Relaxed structures from a DFT study of the aqueous cleavage of the Ga-O bond of Ga(OH)F(H2O)-OGa(OH)2(H2O) (a cluster model of Ga2O3) by acid hydrolysis with H3O⁺; 3 further explicit waters, hydrolysis

They can include metastable forms and fragments. Learned potentials proposed many of the starting structures.

The reactants' complex (1 F, 2 Ga, 16 H and 10 O atoms, charge +1, singlet), relaxed in B3LYP-D4 in a continuum of water:
29
pbc="F F F"
O 1.769 2.012 1.661
Ga 0.184 1.059 1.614
O -0.541 0.23 3.085
O -1.206 1.95 0.752
O 0.781 -0.378 0.481
Ga 1.535 -0.272 -1.278
O 0.575 0.804 -2.452
O 0.395 -1.878 -1.855
F 3.02 -1.218 -1.742
O 2.746 1.249 -0.626
O -1.758 0.937 -1.469
O -1.871 -1.846 1.87
O -2.024 -1.59 -0.795
H 1.648 2.961 1.82
H 0.136 -0.121 3.685
H -1.566 1.402 -0.543
H -1.039 2.901 0.663
H 0.954 1.695 -2.515
H -0.536 -1.868 -1.485
H 0.776 -2.743 -1.63
H 3.674 0.974 -0.539
H 0.265 -1.187 0.632
H 2.469 1.64 0.27
H -1.964 -0.024 -1.243
H -0.832 0.916 -1.945
H -1.423 -2.667 2.124
H -1.398 -1.129 2.367
H -2.778 -2.114 -1.108
H -1.991 -1.694 0.199

The products' complex (1 F, 2 Ga, 16 H and 10 O atoms, charge +1, singlet), relaxed in B3LYP-D4 in a continuum of water:
29
pbc="F F F"
O 1.99 -0.525 0.976
Ga 2.214 0.92 -0.137
O 3.52 2.097 0.305
O 2.474 0.196 -1.91
O 0.494 1.737 -0.281
Ga -0.645 -1.557 -1.374
O 0.801 -1.565 -2.525
O -1.322 0.163 -1.264
F -1.899 -2.797 -1.766
O -1.827 -1.657 2.201
O -0.733 2.358 1.907
O -0.024 -1.986 0.375
O -2.679 0.646 1.047
H 2.808 -1.017 1.146
H 3.559 2.845 -0.31
H 1.208 -2.438 -2.641
H 2.552 0.842 -2.632
H 1.797 -0.552 -2.206
H 0.085 2.025 0.608
H -1.714 0.481 -2.092
H -2.278 -0.843 1.859
H -2.306 0.49 0.141
H -2.5 -2.355 2.184
H -0.213 1.155 -0.726
H -1.518 1.781 1.735
H 0.798 -1.435 0.65
H -0.725 -1.896 1.109
H -0.309 1.989 2.698
H -3.606 0.899 0.923
